Relaxed structures from a DFT study of interstitial P in YAl3N4 (Cm)

They can include metastable forms and reference structures, such as a clean host or a free molecule. Learned potentials proposed many of the starting structures, and made any amorphous part.

A periodic cell (Al27N36PY9, charge +4, net moment 1 μB), relaxed in HSE06:
73
Lattice="0 -9.8123 0 9.1326 0 5.0285 -8.6343 -4.9061 5.0669" pbc="T T T"
N 0.193 -8.515 1.105
N 0.192 -1.277 1.106
Y -1.904 -9.804 1.202
N 0.186 -4.896 1.233
Al 1.872 -4.896 2.032
Al 2.62 -8.129 2.277
Al 2.623 -1.663 2.278
Al -1.201 -4.898 2.426
Al -0.179 -8.157 2.894
Al -0.178 -1.639 2.894
N 4.43 -8.149 3.122
N 4.432 -1.644 3.122
N -0.927 -6.553 3.405
N 4.737 -4.897 3.357
N -0.925 -3.244 3.406
N -0.803 -9.805 3.49
N 6.77 -9.8 3.796
N 1.411 -8.132 3.901
N -4.623 -6.551 3.931
N -4.621 -3.237 3.933
N 1.413 -1.663 3.9
N -4.805 -9.8 3.983
N 1.436 -4.896 3.966
Al 6.096 -8.002 4.252
Al 6.096 -1.789 4.25
Al -5.4 -4.895 4.362
Al 6.316 -4.895 4.385
Al -5.596 -11.437 4.511
Al -5.597 -8.166 4.511
Al 0.558 -6.4 4.631
Al 0.559 -3.393 4.631
Y -2.671 -9.803 4.724
Al 0.667 -9.803 4.76
Y -2.611 -6.563 4.876
Y -2.609 -3.232 4.878
Y 9.006 -6.647 5.061
Y 3.319 -4.897 5.055
Y 9.006 -3.144 5.061
Y 3.321 -8.095 5.184
Y 3.322 -1.704 5.185
P -7.649 -14.709 5.603
N 5.549 -8.131 6.097
N 5.551 -1.663 6.095
N -2.538 -11.384 6.194
N -2.539 -8.223 6.193
N -2.45 -4.898 6.184
N -6.096 -4.896 6.294
N 3.024 -9.807 6.363
N -5.769 -11.388 6.476
N -5.769 -8.215 6.477
N 3.18 -6.434 6.508
N 6.026 -4.896 6.5
N 3.184 -3.364 6.513
N 0.096 -9.802 6.579
N 0.113 -6.513 6.568
N 0.113 -3.277 6.568
Al -0.899 -11.412 7.074
Al -0.899 -8.191 7.073
Al 4.982 -6.515 7.077
Al -0.835 -4.896 7.119
Al 4.984 -3.278 7.078
Al 4.69 -9.802 7.183
Al -3.991 -11.302 7.309
Al -3.99 -8.306 7.308
Al 1.758 -13.055 7.641
Al 1.736 -9.805 7.646
Al 1.758 -6.553 7.639
Al -3.45 -4.896 7.662
N 1.884 -11.452 8.594
N 1.883 -8.156 8.593
N -1.498 -11.433 8.902
N -1.497 -8.168 8.9
N 1.805 -4.898 8.969

A periodic cell (Al27N36PY9, charge +3), relaxed in HSE06:
73
Lattice="0 -9.8123 0 9.1326 0 5.0285 -8.6343 -4.9061 5.0669" pbc="T T T"
N -0.328 -8.178 1.216
N 0.144 -4.942 1.349
N 0.142 -1.603 1.35
Al 1.263 -8.175 2.073
Al 1.813 -4.879 2.102
Al 1.816 -1.645 2.095
Al -1.315 -4.935 2.497
Al -1.316 -1.612 2.497
Al -1.513 -8.181 2.593
N -1.209 -3.273 3.422
N -1.282 -9.835 3.529
N -1.282 -6.525 3.527
N 4.836 -4.903 3.495
N 4.837 -1.647 3.495
N 5.008 -8.181 3.697
N -4.707 -9.838 3.948
N 1.164 -8.174 3.89
N -4.706 -6.521 3.946
N 1.32 -4.931 3.934
N 1.322 -1.601 3.931
N 7.18 -6.497 3.953
N 7.179 -0.045 3.953
Al -5.71 -11.367 4.235
Al -5.711 -4.995 4.227
N -4.848 -13.089 4.318
Al -5.548 -8.179 4.443
Al 0.434 -3.267 4.396
Al 0.351 -9.812 4.488
Al 0.351 -6.539 4.487
Al 6.414 -4.81 4.579
Al 6.414 -1.733 4.58
Al 6.511 -8.178 4.829
Y 3.196 -8.181 4.866
Y 3.258 -4.899 5.027
Y 3.257 -1.646 5.026
Y -2.611 -13.088 5.123
Y -2.793 -9.849 5.122
Y -8.548 -8.178 5.098
Y -2.791 -6.511 5.119
P -5.139 -13.094 6.084
N -6.231 -14.448 6.209
N -6.222 -11.736 6.206
N 3.363 -9.77 6.285
N 3.362 -6.59 6.285
N -2.315 -11.46 6.407
N -2.542 -8.18 6.402
N -2.312 -4.904 6.407
N 0.225 -3.27 6.39
N 0.163 -9.757 6.462
N -5.805 -8.176 6.538
N 0.163 -6.601 6.46
N 6.067 -4.917 6.538
N 3.49 -3.274 6.45
N 6.065 -1.628 6.54
N 5.959 -8.179 6.677
Al 5.219 -3.273 6.969
Al -0.595 -11.425 7.052
Al 5.012 -9.796 7.127
Al -0.83 -8.179 7.123
Al 5.012 -6.563 7.126
Al -0.592 -4.931 7.052
Al 1.873 -9.742 7.378
Al 1.871 -6.623 7.378
Al 1.887 -3.275 7.368
Al -3.968 -8.18 7.56
Al -3.145 -11.484 7.996
Al -3.146 -4.877 7.994
N 1.865 -11.428 8.276
N 1.861 -4.936 8.274
N 1.995 -8.183 8.454
N -1.319 -8.177 9.046
Y 0.514 -11.415 10.035
Y 0.513 -4.941 10.036

A periodic cell (Al27N36PY9, charge +2, net moment 1 μB), relaxed in HSE06:
73
Lattice="0 -9.8123 0 9.1326 0 5.0285 -8.6343 -4.9061 5.0669" pbc="T T T"
N -0.426 -1.616 1.189
N 0.077 -8.183 1.347
N 0.077 -4.859 1.35
Al 1.752 -8.136 2.096
Al 1.753 -4.897 2.095
Al 1.143 -1.614 2.102
Al -1.387 -8.169 2.499
Al -1.388 -4.875 2.5
Al -1.568 -11.429 2.624
N -1.323 -9.766 3.538
N 4.856 -8.156 3.487
N -1.258 -6.522 3.456
N 4.856 -4.889 3.488
N -1.325 -3.278 3.541
N 5.088 -1.616 3.773
N 1.078 -11.424 3.916
N 1.27 -8.187 3.928
N -4.703 -6.518 3.866
N 1.271 -4.847 3.929
N -4.734 -9.755 3.957
N -4.735 -3.28 3.958
Al -5.644 -8.13 4.212
Al -5.644 -4.907 4.214
Al -5.569 -11.424 4.444
Al 0.381 -6.518 4.417
Al 0.304 -9.778 4.506
Al 0.304 -3.258 4.507
Al 6.405 -8.049 4.621
Al 6.405 -4.99 4.622
Y 3.179 -1.614 4.805
Al 6.589 -1.614 4.903
Y 3.237 -8.18 4.97
Y 3.237 -4.859 4.971
Y -2.83 -13.112 5.139
Y -8.571 -11.426 5.091
Y -2.828 -9.744 5.137
Y -2.764 -6.521 5.094
N -6.295 -7.881 6.225
N -6.292 -5.159 6.224
N 3.338 -9.86 6.26
N 3.404 -6.52 6.277
N 3.338 -3.18 6.262
N -2.551 -11.427 6.396
N -2.35 -8.124 6.415
N 0.207 -6.52 6.403
N -2.349 -4.921 6.416
N 0.141 -9.836 6.478
N 6.011 -8.16 6.537
N 6.01 -4.879 6.537
N 0.14 -3.203 6.479
N -5.844 -11.424 6.556
P -5.243 -6.519 6.553
N 5.926 -11.425 6.714
Al -0.618 -8.162 7.048
Al -0.618 -4.878 7.048
Al -0.844 -11.426 7.135
Al 4.979 -9.802 7.127
Al 5.07 -6.519 7.079
Al 4.978 -3.236 7.128
Al 1.894 -6.522 7.327
Al 1.876 -9.855 7.382
Al 1.876 -3.189 7.382
Al -3.961 -11.428 7.573
Al -3.097 -8.123 8.043
Al -3.097 -4.922 8.043
N 1.897 -8.163 8.269
N 1.896 -4.88 8.269
N 1.977 -11.428 8.452
N -1.422 -14.634 9.033
N -1.422 -8.217 9.033
N -1.337 -11.425 9.053
Y 0.553 -14.661 10.024
Y 0.553 -8.195 10.024

A periodic cell (Al27N36PY9, charge +1, net moment 2 μB), relaxed in HSE06:
73
Lattice="0 -9.8123 0 9.1326 0 5.0285 -8.6343 -4.9061 5.0669" pbc="T T T"
N -0.054 -8.085 1.288
N 0.067 -1.669 1.34
N 0.122 -4.896 1.395
P 3.256 -0.39 1.861
Al 1.629 -7.963 2.033
Al 1.827 -4.962 2.131
Al 1.584 -2.056 2.258
Al -1.417 -8.155 2.502
Al -1.377 -4.916 2.492
Al -1.382 -1.647 2.504
N -1.239 -9.813 3.445
N 4.902 -8.131 3.52
N -1.307 -6.541 3.515
N 4.718 -4.919 3.461
N -1.285 -3.284 3.498
N 4.917 -1.704 3.541
N -4.645 -9.786 3.946
N 1.233 -8.181 3.887
N -4.724 -6.479 3.932
N -4.646 -3.23 3.862
N 7.181 -9.816 3.973
N 1.24 -4.932 3.995
N 1.182 -1.723 4.039
Al -5.631 -4.813 4.092
Al -5.529 -11.429 4.43
Al -5.545 -8.169 4.437
Al 0.357 -9.826 4.462
Al 0.335 -6.564 4.492
Al 6.327 -4.907 4.483
Al 6.422 -8.06 4.635
Al 0.309 -3.325 4.556
Al 6.432 -1.751 4.627
Y 3.218 -8.187 4.913
Y 3.226 -1.606 4.932
Y -2.725 -9.81 5.049
Y -8.597 -8.214 5.048
Y 3.193 -4.904 5.046
Y -8.561 -14.703 5.085
Y -2.793 -13.123 5.093
Y -2.816 -6.501 5.122
N -6.266 -14.248 5.9
N 3.348 -9.8 6.302
N 3.363 -6.592 6.317
N 3.368 -3.211 6.313
N -2.577 -11.454 6.378
N -2.57 -8.178 6.395
N -2.286 -4.903 6.403
N 0.094 -9.814 6.486
N 0.151 -6.619 6.485
N 6.006 -4.903 6.492
N 0.129 -3.223 6.513
N 6.044 -1.626 6.539
N -5.836 -11.428 6.553
N -5.853 -8.27 6.577
N 6.004 -8.159 6.558
Al -0.871 -11.438 7.123
Al 5.031 -9.797 7.106
Al -0.855 -8.195 7.128
Al 5.04 -6.542 7.105
Al -0.591 -4.922 7.119
Al 5.072 -3.234 7.074
Al 1.879 -9.81 7.432
Al 1.871 -6.612 7.404
Al 1.86 -3.188 7.391
Al -3.999 -11.449 7.546
Al -3.988 -8.201 7.564
Al -3.145 -4.906 7.983
N 1.834 -4.898 8.249
N 2.006 -11.427 8.442
N 1.997 -8.195 8.452
N -1.387 -11.399 9.012
N -1.362 -8.23 9.026
Y 0.514 -11.362 10.045

A periodic cell (Al27N36PY9, net moment 1 μB), relaxed in HSE06:
73
Lattice="0 -9.8123 0 9.1326 0 5.0285 -8.6343 -4.9061 5.0669" pbc="T T T"
N -0.085 -8.067 1.291
N 0.101 -4.903 1.409
N 0.075 -1.66 1.367
P 3.3 -0.412 1.838
Al 1.629 -8.018 2.005
Al 1.813 -4.961 2.137
Al 1.631 -1.965 2.283
Al -1.435 -8.149 2.51
Al -1.395 -4.923 2.509
Al -1.377 -1.65 2.518
N -1.249 -9.809 3.453
N 4.912 -8.14 3.5
N -1.343 -6.546 3.54
N 4.718 -4.922 3.461
N -1.312 -3.29 3.513
N 4.937 -1.718 3.541
N -4.644 -3.223 3.847
N -4.648 -9.786 3.941
N 1.217 -8.189 3.879
N -4.742 -6.477 3.907
N 1.225 -4.941 4.005
N 7.189 -0.008 3.972
Al -5.648 -4.796 4.129
N 1.133 -1.737 4.067
Al -5.529 -11.434 4.437
Al -5.545 -8.165 4.441
Al 0.348 -9.833 4.471
Al 0.317 -6.575 4.499
Al 6.332 -4.906 4.485
Al 6.427 -8.084 4.619
Al 0.29 -3.328 4.568
Al 6.443 -1.736 4.623
Y 3.214 -8.194 4.878
Y 3.211 -1.586 4.881
Y -2.732 -9.802 5.049
Y 3.185 -4.897 5.046
Y -8.538 -14.696 5.104
Y -8.574 -8.204 5.081
Y -2.812 -3.329 5.115
Y -2.864 -6.475 5.167
N -6.323 -14.271 5.866
N 3.342 -9.8 6.285
N 3.366 -6.602 6.291
N 3.376 -3.186 6.287
N -2.573 -11.451 6.373
N -2.563 -8.177 6.403
N -2.17 -4.897 6.387
N 0.154 -13.017 6.53
N 0.091 -9.813 6.497
N 0.181 -6.641 6.492
N 6 -4.904 6.487
N 6.054 -1.621 6.542
N -5.843 -11.435 6.559
N -5.863 -8.278 6.578
N 5.996 -8.164 6.551
Al -0.866 -11.442 7.124
Al 5.026 -9.799 7.097
Al -0.845 -8.192 7.14
Al 5.033 -6.545 7.1
Al -0.522 -4.92 7.144
Al 5.072 -3.224 7.066
Al 1.881 -9.809 7.43
Al 1.893 -6.621 7.403
Al 1.88 -3.173 7.383
Al -3.998 -11.452 7.544
Al -3.994 -8.2 7.562
Al -3.153 -4.922 7.905
N 1.826 -4.895 8.22
N 2.014 -11.42 8.447
N 1.999 -8.2 8.457
N -1.389 -11.402 9.011
N -1.342 -8.232 9.042
Y 0.513 -11.357 10.046

A periodic cell (Al27N36PY9, charge -1), relaxed in HSE06:
73
Lattice="0 -9.8123 0 9.1326 0 5.0285 -8.6343 -4.9061 5.0669" pbc="T T T"
Y 0.138 -6.542 0.095
N -0.042 -8.26 1.372
N -0.046 -4.825 1.371
N 0.071 -1.636 1.413
N 2.754 -3.214 1.546
N 2.756 -0.056 1.547
P 2.572 -6.54 1.551
Al 1.574 -8.473 2.233
Al 1.571 -4.608 2.232
Al 1.778 -1.635 2.155
Al -1.416 -11.451 2.541
Al -1.46 -8.207 2.531
Al -1.461 -4.883 2.531
N -1.366 -9.823 3.548
N 4.856 -8.176 3.48
N -1.284 -6.545 3.472
N 4.856 -4.916 3.481
N -1.366 -3.266 3.549
N 4.684 -1.64 3.475
N -4.726 -9.744 3.831
N -4.728 -3.34 3.83
N 1.167 -11.446 4.027
N -4.662 -6.541 3.965
N 7.279 -6.544 4.023
N 7.206 -3.242 3.972
N 7.206 -0.032 3.972
N 1.124 -8.247 4.057
N 1.123 -4.834 4.056
Al -5.481 -11.449 4.271
Al -5.56 -8.159 4.45
Al -5.561 -4.926 4.448
Al 0.309 -6.541 4.508
Al 6.292 -1.636 4.499
Al 0.249 -9.837 4.612
Al 6.395 -8.196 4.564
Al 6.396 -4.891 4.564
Al 0.248 -3.245 4.612
Y 3.185 -8.141 4.903
Y 3.184 -4.952 4.902
Y 3.135 -11.449 5.044
Y 9.11 -3.225 5.025
Y 9.11 -0.048 5.026
Y -2.752 -6.546 5.083
Y -2.908 -12.992 5.171
Y -2.905 -9.909 5.173
N -4.483 -11.447 6.077
N 3.355 -9.747 6.277
N 3.297 -6.546 6.321
N 3.355 -3.344 6.274
N -2.041 -11.451 6.386
N -2.592 -8.194 6.408
N -2.593 -4.895 6.406
N 5.987 -8.16 6.525
N 0.047 -6.543 6.531
N 5.986 -4.926 6.524
N 5.981 -1.638 6.503
N 0.209 -9.734 6.598
N 0.21 -3.353 6.597
Al 5.034 -9.773 7.074
Al 4.996 -6.543 7.111
Al 5.032 -3.315 7.072
Al -0.504 -11.45 7.242
Al -0.879 -8.191 7.158
Al -0.88 -4.895 7.157
Al 1.937 -9.744 7.471
Al 1.833 -6.547 7.46
Al 1.938 -3.35 7.47
Al -3.387 -11.451 7.636
Al -4.026 -8.19 7.569
Al -4.027 -4.902 7.568
N 1.942 -11.454 8.345
N 1.975 -8.142 8.495
N 1.975 -4.953 8.495

A periodic cell (Al27N36PY9, net moment 1 μB), relaxed in HSE06:
73
Lattice="0 -9.8123 0 9.1326 0 5.0285 -8.6343 -4.9061 5.0669" pbc="T T T"
Y 0.058 -6.554 0.098
N -0.027 -8.274 1.362
N -0.017 -4.839 1.373
N 0.077 -1.649 1.408
N 2.759 -3.221 1.541
N 2.76 -0.059 1.531
P 2.632 -6.541 1.761
Al 1.785 -1.64 2.143
Al 1.564 -8.525 2.238
Al 1.564 -4.566 2.263
Al -1.409 -11.455 2.538
Al -1.451 -8.214 2.527
Al -1.45 -4.884 2.532
N 4.835 -8.174 3.469
N -1.276 -6.55 3.46
N 4.84 -4.904 3.48
N 4.689 -1.638 3.465
N -1.356 -9.827 3.55
N -1.36 -3.268 3.555
N -4.699 -9.734 3.806
N -4.708 -3.347 3.813
N 1.171 -11.447 4.017
N -4.653 -6.541 3.957
N 7.24 -6.539 4.007
N 7.211 -3.24 3.97
N 7.2 -0.027 3.964
N 1.132 -8.245 4.056
N 1.121 -4.832 4.074
Al -5.42 -11.446 4.176
Al -5.552 -8.152 4.425
Al -5.557 -4.934 4.434
Al 0.305 -6.542 4.516
Al 6.294 -1.637 4.492
Al 0.258 -9.843 4.611
Al 6.38 -8.213 4.562
Al 6.382 -4.867 4.567
Al 0.252 -3.238 4.62
Y 3.183 -8.153 4.925
Y 3.18 -4.939 4.928
Y 3.139 -11.453 5.029
Y 9.118 -3.237 5.021
Y 9.106 -0.065 5.014
Y -2.744 -6.543 5.077
Y -2.912 -13 5.162
Y -2.905 -9.892 5.161
N -4.601 -11.42 6.007
N 3.342 -9.771 6.291
N 3.306 -6.546 6.324
N 3.344 -3.323 6.294
N -2.124 -11.448 6.4
N -2.591 -8.193 6.405
N -2.591 -4.89 6.399
N 5.995 -8.162 6.509
N 0.047 -6.542 6.531
N 5.997 -4.923 6.513
N 5.988 -1.638 6.495
N 0.196 -9.761 6.604
N 0.196 -3.319 6.613
Al 5.045 -9.773 7.05
Al 5.007 -6.543 7.106
Al 5.043 -3.316 7.055
Al -0.565 -11.447 7.225
Al -0.881 -8.188 7.159
Al -0.883 -4.891 7.156
Al 1.929 -9.754 7.487
Al 1.836 -6.545 7.455
Al 1.93 -3.337 7.492
Al -4.032 -8.182 7.559
Al -4.027 -4.909 7.559
Al -3.382 -11.44 7.702
N 1.975 -11.449 8.45
N 1.977 -8.142 8.487
N 1.975 -4.949 8.49

A periodic cell (Al27N36PY9, charge -3), relaxed in HSE06:
73
Lattice="0 -9.8123 0 9.1326 0 5.0285 -8.6343 -4.9061 5.0669" pbc="T T T"
Y 0.187 -6.6 0.108
N 0.118 -8.283 1.429
N -0.073 -4.881 1.378
N -0.011 -1.768 1.441
N 2.824 -3.298 1.574
P 3.32 -7.011 1.923
Al 1.687 -4.848 2.051
Al 1.77 -1.718 2.084
Al 1.828 -8.761 2.272
Al -1.309 -8.224 2.591
Al -1.458 -4.9 2.561
Al -1.44 -1.713 2.575
Al 4.675 -9.778 2.807
N -1.3 -6.549 3.518
N 4.904 -1.728 3.549
N -1.338 -9.88 3.562
N 5.032 -4.809 3.569
N -1.433 -3.331 3.633
N 5.09 -8.141 3.696
N -4.645 -9.786 3.83
N -4.614 -6.547 3.877
N 1.193 -4.925 3.935
N -4.764 -3.238 3.857
N 1.134 -1.718 4.001
Al -5.655 -11.372 4.144
N 1.043 -8.26 4.061
Al -5.628 -4.949 4.298
Al -5.498 -8.162 4.372
Al 0.323 -6.571 4.487
Al 0.262 -3.327 4.534
Al 0.285 -9.878 4.57
Al 6.456 -1.659 4.57
Al 6.573 -8.236 4.711
Y 3.172 -8.144 4.749
Al 6.53 -4.808 4.656
Y 3.253 -4.938 4.833
Y 3.172 -11.365 4.886
Y -2.831 -9.865 5.142
Y -8.513 -8.2 5.065
Y -2.774 -6.477 5.124
Y -8.43 -5.015 5.137
Y -2.982 -13.019 5.296
N -6.302 -11.025 5.857
N -6.273 -5.216 6.027
N 3.372 -6.54 6.247
N 3.359 -3.288 6.2
N 3.396 -9.728 6.252
N -2.183 -11.409 6.438
N -2.534 -8.171 6.379
N 0.17 -9.748 6.542
N 0.064 -6.537 6.501
N -2.609 -4.885 6.54
N 0.135 -3.343 6.506
N 6.014 -1.649 6.532
N 6.124 -8.179 6.601
N 6.01 -4.896 6.553
Al 5.079 -9.775 7.045
Al -0.823 -8.167 7.14
Al 5.052 -6.567 7.062
Al 5.002 -3.27 7.068
Al -0.525 -11.439 7.196
Al -0.843 -4.903 7.215
Al 1.884 -3.323 7.318
Al 1.916 -9.728 7.356
Al 1.878 -6.536 7.353
Al -3.911 -8.18 7.609
Al -3.175 -11.413 7.966
N 1.835 -11.434 8.207
N 1.939 -4.917 8.283
N 2.041 -8.138 8.406
N -1.253 -8.14 9.043
N -1.326 -11.41 9.078
N -1.276 -4.951 9.109

A periodic cell (Al27N36PY9, charge -2, net moment 1 μB), relaxed in HSE06:
73
Lattice="0 -9.8123 0 9.1326 0 5.0285 -8.6343 -4.9061 5.0669" pbc="T T T"
Y 0.248 -6.542 0.178
N -0.082 -8.318 1.368
N -0.089 -4.772 1.369
N 0.067 -1.639 1.414
N 2.75 -3.216 1.57
N 2.752 -0.056 1.566
P 2.58 -6.539 1.665
Al 1.542 -8.466 2.232
Al 1.536 -4.617 2.232
Al 1.771 -1.636 2.166
Al -1.423 -11.452 2.539
Al -1.475 -8.219 2.533
Al -1.478 -4.872 2.535
N 4.91 -8.192 3.491
N -1.29 -6.546 3.46
N 4.908 -4.9 3.493
N 4.695 -1.639 3.483
N -1.385 -9.834 3.562
N -1.386 -3.256 3.564
N -4.719 -9.75 3.825
N -4.723 -3.333 3.826
N 1.156 -11.446 4.036
N -4.667 -6.542 3.954
N 1.101 -8.255 4.058
N 7.346 -6.543 4.072
N 1.097 -4.829 4.058
Al -5.513 -11.446 4.305
Al -5.56 -8.17 4.427
Al -5.56 -4.916 4.429
Al 0.306 -6.543 4.49
Al 6.305 -1.637 4.503
Al 0.235 -9.839 4.619
Al 6.444 -8.185 4.576
Al 6.443 -4.901 4.577
Al 0.234 -3.244 4.62
Y 3.192 -8.134 4.846
Y 3.187 -4.953 4.846
Y 3.133 -11.451 5.043
Y -2.756 -6.546 5.069
Y -2.917 -12.982 5.195
Y -2.914 -9.917 5.195
N -4.5 -11.447 6.08
N 3.351 -9.735 6.255
N 3.308 -6.545 6.283
N 3.354 -3.354 6.254
N -2.041 -11.45 6.433
N -2.597 -8.183 6.404
N -2.595 -4.905 6.4
N 5.984 -8.161 6.531
N 0.045 -6.543 6.522
N 5.982 -4.924 6.531
N 5.976 -1.637 6.497
N 0.193 -9.725 6.593
N 0.195 -3.361 6.592
Al 5.022 -9.771 7.066
Al 4.992 -6.542 7.095
Al 5.021 -3.316 7.067
Al -0.88 -8.186 7.153
Al -0.879 -4.899 7.151
Al -0.491 -11.45 7.294
Al 1.927 -9.744 7.444
Al 1.845 -6.545 7.424
Al 1.929 -3.349 7.444
Al -3.429 -11.451 7.645
Al -4.019 -8.186 7.579
Al -4.016 -4.906 7.577
N 1.908 -11.454 8.291
N 1.989 -8.135 8.459
N 1.991 -4.957 8.459
N -1.409 -8.138 9.036
N -1.41 -4.948 9.036
Y 0.5 -8.126 10.073
Y 0.497 -4.965 10.073

A periodic cell (Al27N36PY9, charge +1), relaxed in HSE06:
73
Lattice="0 -9.8123 0 9.1326 0 5.0285 -8.6343 -4.9061 5.0669" pbc="T T T"
N -0.044 -8.076 1.284
N 0.123 -4.876 1.398
N 0.045 -1.649 1.373
Al 1.641 -8.011 2.026
Al 1.814 -4.948 2.146
Al 1.529 -1.985 2.353
Al -1.403 -11.447 2.53
Al -1.423 -8.149 2.489
Al -1.381 -4.904 2.503
N 4.848 -8.236 3.429
N -1.255 -9.791 3.457
N -1.315 -6.543 3.508
N 4.705 -4.944 3.454
N -1.312 -3.281 3.519
N 4.939 -1.725 3.56
N -4.651 -13.008 3.845
N -4.652 -9.763 3.944
N 1.242 -8.201 3.887
N -4.716 -6.459 3.891
N 1.227 -4.926 4.002
N 7.199 -0.027 3.974
N 1.11 -11.539 4.115
Al -5.615 -4.782 4.092
Al -5.538 -11.408 4.429
Al -5.537 -8.135 4.401
Al 0.334 -9.821 4.494
Al 0.331 -6.574 4.488
Al 6.32 -4.919 4.482
Al 6.397 -8.112 4.593
Al 0.275 -3.329 4.595
Al 6.445 -1.756 4.652
Y 3.219 -8.173 4.916
Y 3.203 -1.574 4.895
Y 3.181 -4.878 5.048
Y -8.544 -14.695 5.098
Y -2.738 -9.811 5.056
Y -8.576 -8.185 5.067
Y -2.831 -6.492 5.138
Y -2.824 -3.339 5.111
N -6.222 -14.311 5.905
N 3.335 -9.792 6.298
N 3.376 -6.571 6.298
N 3.369 -3.171 6.295
N -2.579 -11.467 6.37
N -2.554 -8.18 6.403
N -2.177 -4.917 6.376
N 0.147 -13.028 6.545
N -5.844 -11.424 6.547
N 0.084 -9.813 6.511
N 5.993 -8.162 6.522
N 0.187 -6.637 6.485
N 6.009 -4.888 6.481
N 6.044 -1.611 6.55
N -5.838 -8.167 6.592
P -5.336 -5.505 6.813
Al -0.877 -11.45 7.124
Al 5.023 -9.791 7.101
Al -0.843 -8.194 7.141
Al 5.054 -6.525 7.084
Al -0.52 -4.928 7.129
Al 5.068 -3.21 7.066
Al 1.875 -12.971 7.396
Al 1.87 -9.8 7.437
Al 1.897 -6.601 7.402
Al -4.011 -11.473 7.526
Al -3.959 -8.206 7.579
Al -3.083 -4.985 7.923
N 1.844 -4.883 8.247
N 1.992 -11.406 8.463
N 1.999 -8.178 8.451
N -1.43 -11.435 9.007
N -1.35 -8.245 9.046
Y 0.481 -11.349 10.048

A periodic cell (Al27N36PY9, charge -3), relaxed in HSE06:
73
Lattice="0 -9.8123 0 9.1326 0 5.0285 -8.6343 -4.9061 5.0669" pbc="T T T"
N 0.258 -4.945 1.396
N 0.264 -1.602 1.398
N 0.045 -8.179 1.484
N 2.792 -3.274 2.425
Al 1.699 -8.179 2.451
Al -1.292 -4.908 2.498
Al 1.75 -4.897 2.514
Al -1.289 -1.641 2.498
Al 1.754 -1.648 2.52
Al -1.395 -8.18 2.573
Al 4.694 -9.797 2.694
Al 4.694 -6.563 2.694
Al 4.695 -3.274 2.709
N 2.793 -9.889 2.802
N 2.792 -6.468 2.791
N -4.367 -3.274 3.31
N -1.394 -9.847 3.531
N -1.397 -6.514 3.534
N -1.314 -3.274 3.461
N -4.61 -9.836 3.648
N 5.052 -8.18 3.615
N -4.619 -6.525 3.64
N 5.04 -4.908 3.589
N 5.041 -1.64 3.589
Al -5.435 -11.589 3.709
Al -5.435 -4.772 3.705
N 0.957 -8.177 4.242
N 0.999 -11.463 4.265
N 0.995 -4.894 4.261
Al 6.63 -4.936 4.485
Al 6.63 -1.607 4.484
Al 0.18 -9.823 4.625
Al 6.611 -8.178 4.565
Al 0.177 -6.533 4.628
Al 0.187 -3.272 4.63
Y 3.168 -8.177 4.742
Y 3.197 -4.992 4.817
Y 3.204 -1.545 4.825
Y -2.926 -13.089 5.073
Y -8.226 -11.525 5.103
Y -2.934 -9.825 5.114
Y -8.311 -8.179 5.103
Y -2.944 -6.535 5.111
Y -8.226 -4.835 5.104
P -5.693 -13.09 5.575
N 3.394 -3.272 6.082
N 3.418 -9.715 6.289
N 3.415 -6.633 6.277
N -2.616 -11.455 6.441
N -2.635 -8.178 6.433
N -2.616 -4.908 6.44
N 6.229 -4.93 6.358
N 6.231 -1.616 6.358
N -0.051 -13.084 6.543
N 6.113 -8.179 6.499
N -0.061 -9.815 6.556
N -0.058 -6.541 6.558
Al 5.243 -3.273 6.636
Al 5.237 -9.88 6.878
Al 5.23 -6.478 6.873
Al 1.791 -3.274 7.149
Al -0.895 -11.468 7.192
Al 1.737 -9.832 7.228
Al -0.906 -8.177 7.179
Al 1.741 -6.528 7.228
Al -0.893 -4.889 7.192
N 1.951 -11.458 8.097
N 1.949 -4.9 8.098
N 1.9 -8.18 8.192
Al 3.711 -8.185 8.16
N -1.103 -11.469 9.096
N -1.129 -8.177 9.084
N -1.103 -4.885 9.096

A periodic cell (Al27N36PY9, charge +5), relaxed in DD-RSH-CAM:
73
Lattice="0 -9.8123 0 9.1326 0 5.0285 -8.6343 -4.9061 5.0669" pbc="T T T"
Y -1.861 -9.803 1.117
N 0.195 -8.521 1.089
N 0.185 -1.268 1.086
N 0.194 -4.896 1.24
Al 1.877 -4.896 2.034
Al 2.612 -8.127 2.255
Al 2.621 -1.667 2.259
Al -1.199 -4.897 2.424
Al -0.201 -8.152 2.88
Al -0.2 -1.641 2.878
N 4.43 -8.148 3.147
N 4.429 -1.647 3.148
N -0.94 -6.55 3.408
N 4.739 -4.898 3.377
N -0.94 -3.243 3.408
N -0.87 -9.803 3.453
N 6.774 -9.801 3.816
N -4.678 -9.8 3.889
N 1.384 -8.14 3.879
N -4.612 -6.548 3.935
N -4.611 -3.242 3.937
N 1.386 -1.654 3.877
N 1.434 -4.896 3.969
Al 6.08 -8.007 4.269
Al 6.08 -1.784 4.268
Al -5.398 -4.896 4.357
Al 6.317 -4.896 4.411
Al -5.553 -11.427 4.476
Al -5.553 -8.176 4.476
Al 0.539 -6.394 4.62
Al 0.538 -3.398 4.619
Al 0.651 -9.802 4.746
Y -2.626 -9.805 4.831
Y -2.612 -6.56 4.895
Y -2.611 -3.238 4.897
Y 9.046 -6.638 5.052
Y 3.315 -4.897 5.067
Y 9.046 -3.154 5.051
Y 3.272 -8.077 5.155
Y 3.272 -1.72 5.159
P -7.632 -4.897 5.598
N -2.54 -11.408 6.237
N -2.539 -8.202 6.235
N 5.55 -8.219 6.169
N -2.441 -4.9 6.208
N 5.55 -1.572 6.168
N 2.949 -9.804 6.294
N -6.096 -4.899 6.296
N -5.751 -11.383 6.459
N -5.75 -8.222 6.46
N 3.199 -6.442 6.508
N 6.015 -4.896 6.498
N 3.2 -3.355 6.513
N 0.057 -9.803 6.57
N 0.124 -6.516 6.577
N 0.122 -3.276 6.577
Al -0.905 -11.43 7.103
Al 4.604 -9.801 7.076
Al -0.905 -8.175 7.102
Al 4.979 -6.521 7.095
Al -0.821 -4.897 7.12
Al 4.98 -3.272 7.097
Al -3.994 -11.305 7.333
Al -3.992 -8.306 7.332
Al 1.774 -13.043 7.637
Al 1.704 -9.803 7.615
Al 1.776 -6.564 7.635
Al -3.447 -4.896 7.677
N 1.919 -11.428 8.578
N 1.918 -8.178 8.577
N -1.5 -11.446 8.944
N -1.5 -8.157 8.942
N 1.822 -4.897 8.973
